Relaxed surfaces of PbP7 (P21/c)

Miller indices refer to the conventional cell with roughly a = 9.8 Å, b = 6.9 Å, c = 12.7 Å, beta = 122.7°. A slab's termination, or an adsorbate's site, needn't be the most stable one. Unless it was free, the lattice is the bulk crystal's, which may come from another functional.

A (011) slab with CO added as an adsorbate (1 C, 1 O, 56 P and 8 Pb atoms), relaxed in r2SCAN with the first 44 atoms held:
66
Lattice="9.7735 0 0 2.8636 12.7463 0 0 0 25.8022" pbc="T T F"
Pb 2.752 7.855 6.357
Pb 7.582 2.493 6.543
P 1.61 5.247 6.973
P 7.866 5.285 6.955
P 10.202 9.057 7.169
P 4.865 2.602 7.339
P 4.769 4.797 7.397
P 2.833 11.976 7.828
P 5.996 12.145 7.789
P 9.32 12.177 7.821
P 7.66 10.723 8.013
P 9.627 5.409 8.259
P 4.488 10.645 8.335
P 10.845 10.722 8.552
P 2.979 5.079 8.723
P 6.497 5.249 8.709
P 6.214 7.446 8.75
P 9.645 7.579 8.774
P 3.083 7.294 9.005
P 8.154 1.981 9.22
P 4.861 2.061 9.513
P 1.591 1.883 9.561
P 6.521 0.614 9.725
P 3.309 0.476 9.757
P 9.669 0.467 9.754
P 7.909 7.891 10.13
P 7.865 10.088 10.141
P 11.179 7.922 10.312
P 4.699 7.623 10.362
Pb 5.239 10.387 11.183
Pb 8.694 3.882 11.388
P 1.547 2.81 11.552
P 11.09 6.226 11.75
Pb 3.943 5.154 11.914
Pb 10.262 11.396 12.119
P 7.938 1.414 12.94
P 1.458 1.114 12.99
P 4.728 1.146 13.172
P 7.635 11.695 13.161
P 2.968 8.57 13.548
P 9.328 8.561 13.545
P 6.117 8.423 13.577
P 11.046 7.154 13.741
P 7.777 6.976 13.789
P 4.484 7.045 14.041
P 9.569 1.727 14.291
P 6.424 1.582 14.545
P 6.161 3.776 14.55
P 9.653 3.962 14.507
P 3.024 1.47 14.559
P 3.034 3.685 14.839
P 10.977 11.078 15.034
P 4.484 10.958 15.097
P 7.764 11.07 15.287
P 2.752 9.609 15.524
P 6.163 9.55 15.52
P 9.418 9.627 15.533
P 7.881 4.235 15.856
P 7.773 6.428 15.967
P 4.731 3.778 16.241
P 1.316 3.934 16.189
Pb 5.032 6.52 16.724
P 4.782 12.228 16.939
Pb 9.65 1.596 17.028
C 3.949 11.163 17.97
O 3.442 10.471 18.738

A (011) slab with CO added as an adsorbate (1 C, 1 O, 56 P and 8 Pb atoms), relaxed in r2SCAN with the first 44 atoms held:
66
Lattice="9.7735 0 0 2.8636 12.7463 0 0 0 25.8022" pbc="T T F"
Pb 2.752 7.855 6.357
Pb 7.582 2.493 6.543
P 1.61 5.247 6.973
P 7.866 5.285 6.955
P 10.202 9.057 7.169
P 4.865 2.602 7.339
P 4.769 4.797 7.397
P 2.833 11.976 7.828
P 5.996 12.145 7.789
P 9.32 12.177 7.821
P 7.66 10.723 8.013
P 9.627 5.409 8.259
P 4.488 10.645 8.335
P 10.845 10.722 8.552
P 2.979 5.079 8.723
P 6.497 5.249 8.709
P 6.214 7.446 8.75
P 9.645 7.579 8.774
P 3.083 7.294 9.005
P 8.154 1.981 9.22
P 4.861 2.061 9.513
P 1.591 1.883 9.561
P 6.521 0.614 9.725
P 3.309 0.476 9.757
P 9.669 0.467 9.754
P 7.909 7.891 10.13
P 7.865 10.088 10.141
P 11.179 7.922 10.312
P 4.699 7.623 10.362
Pb 5.239 10.387 11.183
Pb 8.694 3.882 11.388
P 1.547 2.81 11.552
P 11.09 6.226 11.75
Pb 3.943 5.154 11.914
Pb 10.262 11.396 12.119
P 7.938 1.414 12.94
P 1.458 1.114 12.99
P 4.728 1.146 13.172
P 7.635 11.695 13.161
P 2.968 8.57 13.548
P 9.328 8.561 13.545
P 6.117 8.423 13.577
P 11.046 7.154 13.741
P 7.777 6.976 13.789
P 4.479 7.049 14.051
P 9.554 1.743 14.296
P 2.992 1.457 14.528
P 6.423 1.589 14.552
P 6.138 3.785 14.592
P 9.662 3.958 14.575
P 4.654 11.06 14.75
P 3.011 3.627 15.044
P 11.015 11.133 14.969
P 7.839 11.056 15.289
P 6.178 9.605 15.484
P 9.504 9.635 15.513
P 2.896 9.802 15.479
P 7.87 4.241 15.896
P 7.768 6.434 15.962
P 5.299 12.726 16.133
P 4.773 3.748 16.349
P 1.253 3.79 16.328
Pb 5.049 6.539 16.752
Pb 9.884 1.179 16.942
C 7.022 5.01 19.229
O 7.735 4.423 19.875

A (011) slab (56 P and 8 Pb atoms), relaxed in r2SCAN with the first 44 atoms held:
64
Lattice="9.7735 0 0 2.8636 12.7463 0 0 0 25.8022" pbc="T T F"
Pb 2.752 7.855 6.357
Pb 7.582 2.493 6.543
P 1.61 5.247 6.973
P 7.866 5.285 6.955
P 10.202 9.057 7.169
P 4.865 2.602 7.339
P 4.769 4.797 7.397
P 2.833 11.976 7.828
P 5.996 12.145 7.789
P 9.32 12.177 7.821
P 7.66 10.723 8.013
P 9.627 5.409 8.259
P 4.488 10.645 8.335
P 10.845 10.722 8.552
P 2.979 5.079 8.723
P 6.497 5.249 8.709
P 6.214 7.446 8.75
P 9.645 7.579 8.774
P 3.083 7.294 9.005
P 8.154 1.981 9.22
P 4.861 2.061 9.513
P 1.591 1.883 9.561
P 6.521 0.614 9.725
P 3.309 0.476 9.757
P 9.669 0.467 9.754
P 7.909 7.891 10.13
P 7.865 10.088 10.141
P 11.179 7.922 10.312
P 4.699 7.623 10.362
Pb 5.239 10.387 11.183
Pb 8.694 3.882 11.388
P 1.547 2.81 11.552
P 11.09 6.226 11.75
Pb 3.943 5.154 11.914
Pb 10.262 11.396 12.119
P 7.938 1.414 12.94
P 1.458 1.114 12.99
P 4.728 1.146 13.172
P 7.635 11.695 13.161
P 2.968 8.57 13.548
P 9.328 8.561 13.545
P 6.117 8.423 13.577
P 11.046 7.154 13.741
P 7.777 6.976 13.789
P 4.48 7.05 14.049
P 9.555 1.742 14.298
P 2.993 1.459 14.527
P 6.422 1.59 14.552
P 6.141 3.787 14.593
P 9.656 3.958 14.571
P 4.653 11.063 14.752
P 3.013 3.63 15.035
P 11.014 11.133 14.968
P 7.84 11.055 15.289
P 6.176 9.606 15.482
P 9.504 9.633 15.513
P 2.896 9.804 15.477
P 7.87 4.239 15.902
P 7.768 6.433 15.962
P 5.301 12.729 16.133
P 1.255 3.803 16.319
P 4.77 3.753 16.345
Pb 5.042 6.545 16.735
Pb 9.893 1.198 16.949

A (011) slab (56 P and 8 Pb atoms), relaxed in HSE06+D4 with the first 44 atoms held:
64
Lattice="9.7735 0 0 2.8636 12.7463 0 0 0 25.8022" pbc="T T F"
Pb 2.752 7.855 6.357
Pb 7.582 2.493 6.543
P 1.61 5.247 6.973
P 7.866 5.285 6.955
P 10.202 9.057 7.169
P 4.865 2.602 7.339
P 4.769 4.797 7.397
P 2.833 11.976 7.828
P 5.996 12.145 7.789
P 9.32 12.177 7.821
P 7.66 10.723 8.013
P 9.627 5.409 8.259
P 4.488 10.645 8.335
P 10.845 10.722 8.552
P 2.979 5.079 8.723
P 6.497 5.249 8.709
P 6.214 7.446 8.75
P 9.645 7.579 8.774
P 3.083 7.294 9.005
P 8.154 1.981 9.22
P 4.861 2.061 9.513
P 1.591 1.883 9.561
P 6.521 0.614 9.725
P 3.309 0.476 9.757
P 9.669 0.467 9.754
P 7.909 7.891 10.13
P 7.865 10.088 10.141
P 11.179 7.922 10.312
P 4.699 7.623 10.362
Pb 5.239 10.387 11.183
Pb 8.694 3.882 11.388
P 1.547 2.81 11.552
P 11.09 6.226 11.75
Pb 3.943 5.154 11.914
Pb 10.262 11.396 12.119
P 7.938 1.414 12.94
P 1.458 1.114 12.99
P 4.728 1.146 13.172
P 7.635 11.695 13.161
P 2.968 8.57 13.548
P 9.328 8.561 13.545
P 6.117 8.423 13.577
P 11.046 7.154 13.741
P 7.777 6.976 13.789
P 4.48 7.058 14.034
P 9.561 1.749 14.283
P 2.993 1.451 14.503
P 6.421 1.591 14.538
P 6.149 3.781 14.53
P 9.669 3.95 14.545
P 4.661 11.053 14.682
P 11.022 11.13 14.921
P 3.005 3.605 14.992
P 7.84 11.058 15.27
P 2.908 9.815 15.441
P 6.176 9.614 15.454
P 9.512 9.641 15.492
P 7.866 4.223 15.842
P 7.748 6.415 15.934
P 5.298 12.709 16.077
P 4.781 3.744 16.275
P 1.256 3.763 16.283
Pb 5.032 6.519 16.688
Pb 9.888 1.162 16.895

A (011) slab with CO added as an adsorbate (1 C, 1 O, 56 P and 8 Pb atoms), relaxed in HSE06+D4 with the first 44 atoms held:
66
Lattice="9.7735 0 0 2.8636 12.7463 0 0 0 25.8022" pbc="T T F"
Pb 2.752 7.855 6.357
Pb 7.582 2.493 6.543
P 1.61 5.247 6.973
P 7.866 5.285 6.955
P 10.202 9.057 7.169
P 4.865 2.602 7.339
P 4.769 4.797 7.397
P 2.833 11.976 7.828
P 5.996 12.145 7.789
P 9.32 12.177 7.821
P 7.66 10.723 8.013
P 9.627 5.409 8.259
P 4.488 10.645 8.335
P 10.845 10.722 8.552
P 2.979 5.079 8.723
P 6.497 5.249 8.709
P 6.214 7.446 8.75
P 9.645 7.579 8.774
P 3.083 7.294 9.005
P 8.154 1.981 9.22
P 4.861 2.061 9.513
P 1.591 1.883 9.561
P 6.521 0.614 9.725
P 3.309 0.476 9.757
P 9.669 0.467 9.754
P 7.909 7.891 10.13
P 7.865 10.088 10.141
P 11.179 7.922 10.312
P 4.699 7.623 10.362
Pb 5.239 10.387 11.183
Pb 8.694 3.882 11.388
P 1.547 2.81 11.552
P 11.09 6.226 11.75
Pb 3.943 5.154 11.914
Pb 10.262 11.396 12.119
P 7.938 1.414 12.94
P 1.458 1.114 12.99
P 4.728 1.146 13.172
P 7.635 11.695 13.161
P 2.968 8.57 13.548
P 9.328 8.561 13.545
P 6.117 8.423 13.577
P 11.046 7.154 13.741
P 7.777 6.976 13.789
P 4.479 7.057 14.035
P 9.561 1.749 14.282
P 2.993 1.45 14.504
P 6.421 1.591 14.537
P 6.147 3.78 14.526
P 9.675 3.95 14.54
P 4.66 11.052 14.681
P 11.021 11.13 14.922
P 3.007 3.603 14.996
P 7.839 11.059 15.27
P 2.907 9.815 15.441
P 6.175 9.614 15.455
P 9.511 9.641 15.491
P 7.868 4.224 15.829
P 7.748 6.415 15.931
P 5.296 12.708 16.078
P 4.785 3.741 16.276
P 1.255 3.761 16.283
Pb 5.038 6.515 16.703
Pb 9.885 1.161 16.893
C 7.068 4.918 19.077
O 7.779 4.317 19.703

A (011) slab with CO added as an adsorbate (1 C, 1 O, 56 P and 8 Pb atoms), relaxed in HSE06+D4 with the first 44 atoms held:
66
Lattice="9.7735 0 0 2.8636 12.7463 0 0 0 25.8022" pbc="T T F"
Pb 2.752 7.855 6.357
Pb 7.582 2.493 6.543
P 1.61 5.247 6.973
P 7.866 5.285 6.955
P 10.202 9.057 7.169
P 4.865 2.602 7.339
P 4.769 4.797 7.397
P 2.833 11.976 7.828
P 5.996 12.145 7.789
P 9.32 12.177 7.821
P 7.66 10.723 8.013
P 9.627 5.409 8.259
P 4.488 10.645 8.335
P 10.845 10.722 8.552
P 2.979 5.079 8.723
P 6.497 5.249 8.709
P 6.214 7.446 8.75
P 9.645 7.579 8.774
P 3.083 7.294 9.005
P 8.154 1.981 9.22
P 4.861 2.061 9.513
P 1.591 1.883 9.561
P 6.521 0.614 9.725
P 3.309 0.476 9.757
P 9.669 0.467 9.754
P 7.909 7.891 10.13
P 7.865 10.088 10.141
P 11.179 7.922 10.312
P 4.699 7.623 10.362
Pb 5.239 10.387 11.183
Pb 8.694 3.882 11.388
P 1.547 2.81 11.552
P 11.09 6.226 11.75
Pb 3.943 5.154 11.914
Pb 10.262 11.396 12.119
P 7.938 1.414 12.94
P 1.458 1.114 12.99
P 4.728 1.146 13.172
P 7.635 11.695 13.161
P 2.968 8.57 13.548
P 9.328 8.561 13.545
P 6.117 8.423 13.577
P 11.046 7.154 13.741
P 7.777 6.976 13.789
P 4.482 7.058 14.037
P 9.574 1.742 14.277
P 3.021 1.461 14.545
P 6.421 1.585 14.533
P 6.169 3.772 14.492
P 9.671 3.965 14.487
P 3.024 3.657 14.817
P 4.491 10.956 14.99
P 10.976 11.079 14.981
P 7.766 11.067 15.268
P 2.759 9.634 15.486
P 6.155 9.561 15.486
P 9.426 9.628 15.509
P 7.878 4.225 15.8
P 7.755 6.417 15.937
P 4.746 3.781 16.184
P 1.314 3.908 16.168
Pb 5.03 6.509 16.685
P 4.807 12.257 16.784
Pb 9.648 1.574 16.982
C 4.043 11.158 17.851
O 3.592 10.467 18.641
